Relaxed surfaces of LiS6Nb12C15Ta6 (P31m)

Miller indices refer to the conventional cell with roughly a = 5.5 Å, c = 19.8 Å. A slab's termination, or an adsorbate's site, needn't be the most stable one. Unless it was free, the lattice is the bulk crystal's, which may come from another functional.

A (2-1-12) slab (60 C, 4 Li, 48 Nb, 24 S and 24 Ta atoms), relaxed in r2SCAN with the first 92 atoms held:
160
Lattice="9.5249 0 0 0 20.5573 0 0 0 30.2055" pbc="T T F"
C 0 2.626 11.706
C 3.175 2.626 11.706
C 6.35 2.626 11.706
Nb 1.587 1.118 12.239
Nb 4.762 1.12 12.239
Nb 7.937 1.118 12.239
Nb 0 11.876 12.372
Nb 3.175 11.875 12.371
Nb 6.35 11.875 12.371
Ta 1.587 9.064 12.542
Ta 4.762 9.064 12.542
Ta 7.937 9.064 12.542
Nb 0 6.382 12.749
Nb 3.175 6.382 12.749
Nb 6.35 6.382 12.749
C 1.587 4.805 13.262
C 4.762 4.806 13.262
C 7.937 4.805 13.262
C 1.586 12.826 13.586
C 4.762 12.826 13.588
C 7.939 12.826 13.586
S 1.597 19.589 13.556
S 4.762 19.585 13.572
S 7.928 19.589 13.556
Ta 0 3.314 13.8
Ta 3.175 3.314 13.799
Ta 6.35 3.314 13.799
C 0 10.083 13.777
C 3.174 10.084 13.776
C 6.351 10.084 13.776
C 1.587 7.416 13.987
C 4.762 7.416 13.987
C 7.937 7.416 13.987
Li 0 17.696 13.987
C 1.588 1.89 14.355
C 4.762 1.89 14.356
C 7.937 1.89 14.355
S 1.588 15.648 14.37
S 4.762 15.648 14.37
S 7.937 15.648 14.37
Nb 0 13.79 14.807
Nb 3.173 13.79 14.805
Nb 6.352 13.79 14.805
Nb 0 0.385 14.889
Nb 3.175 0.382 14.888
Nb 6.35 0.382 14.888
Nb 1.587 11.139 15.021
Nb 4.762 11.141 15.021
Nb 7.937 11.139 15.021
Ta 0 8.329 15.192
Ta 3.175 8.329 15.192
Ta 6.35 8.329 15.192
Nb 1.588 5.647 15.398
Nb 4.762 5.647 15.399
Nb 7.937 5.647 15.398
C 0 4.07 15.912
C 3.175 4.07 15.912
C 6.35 4.07 15.912
C 0 12.09 16.238
C 3.176 12.091 16.235
C 6.348 12.091 16.235
S 0 18.849 16.221
S 3.166 18.853 16.206
S 6.359 18.853 16.206
Ta 1.587 2.579 16.449
Ta 4.762 2.578 16.449
Ta 7.938 2.579 16.449
C 1.588 9.348 16.426
C 4.762 9.348 16.427
C 7.937 9.348 16.426
C 0 6.68 16.636
C 3.175 6.68 16.637
C 6.35 6.68 16.637
Li 4.762 16.96 16.637
C 0 1.155 17.005
C 3.175 1.155 17.005
C 6.35 1.155 17.005
S 0 14.913 17.019
S 3.175 14.913 17.02
S 6.35 14.913 17.02
Nb 1.589 13.055 17.454
Nb 4.762 13.054 17.457
Nb 7.936 13.055 17.454
Nb 1.587 20.204 17.537
Nb 4.762 20.206 17.538
Nb 7.937 20.204 17.537
Nb 0 10.405 17.671
Nb 3.175 10.404 17.67
Nb 6.35 10.404 17.67
Ta 1.587 7.593 17.841
Ta 4.762 7.593 17.841
Ta 7.937 7.593 17.841
Nb 0 7.791 7.777
Nb 3.175 7.787 7.776
Nb 6.349 7.787 7.776
S 1.587 0.771 7.976
S 4.762 0.765 8.018
S 7.938 0.771 7.976
C 1.588 6.279 8.016
C 4.762 6.278 8.017
C 7.937 6.279 8.016
Li 0 19.709 8.511
Ta 0 4.913 8.711
Ta 3.175 4.903 8.713
Ta 6.349 4.903 8.713
C 1.588 8.975 8.725
C 4.762 8.972 8.727
C 7.937 8.975 8.725
C 1.59 3.441 9.064
C 4.762 3.444 9.067
C 7.935 3.441 9.064
Nb 0 1.937 9.448
Nb 3.187 1.91 9.444
Nb 6.338 1.91 9.444
Ta 0 9.816 10.024
Ta 3.175 9.815 10.023
Ta 6.35 9.815 10.023
Nb 1.588 7.141 10.15
Nb 7.937 7.141 10.15
Nb 4.762 7.14 10.151
C 0 5.549 10.65
C 3.175 5.549 10.651
C 6.35 5.549 10.651
S 0 20.375 10.837
S 3.161 20.372 10.82
S 6.364 20.372 10.82
C 1.588 10.916 11.11
C 4.762 10.919 11.107
C 7.937 10.916 11.11
Ta 1.588 4.018 11.227
Ta 4.762 4.016 11.224
Ta 7.937 4.018 11.227
C 0 8.21 11.323
C 3.175 8.211 11.324
C 6.35 8.211 11.324
Li 4.762 18.706 11.404
C 1.588 11.286 18.945
C 4.762 11.286 18.948
C 7.937 11.286 18.945
C 0 8.453 19.07
C 3.175 8.454 19.07
C 6.35 8.454 19.07
S 1.586 14.064 19.777
S 4.762 14.067 19.777
S 7.939 14.064 19.777
Nb 1.588 9.562 20.15
Nb 4.762 9.562 20.151
Nb 7.937 9.562 20.15
Nb 0 12.223 20.253
Nb 3.174 12.224 20.251
Nb 6.351 12.224 20.251
C 0 10.289 21.539
C 3.175 10.289 21.539
C 6.35 10.289 21.539
Nb 1.588 11.208 22.586
Nb 4.762 11.209 22.586
Nb 7.937 11.208 22.586
S 0 13.073 22.679
S 3.174 13.074 22.678
S 6.35 13.074 22.678
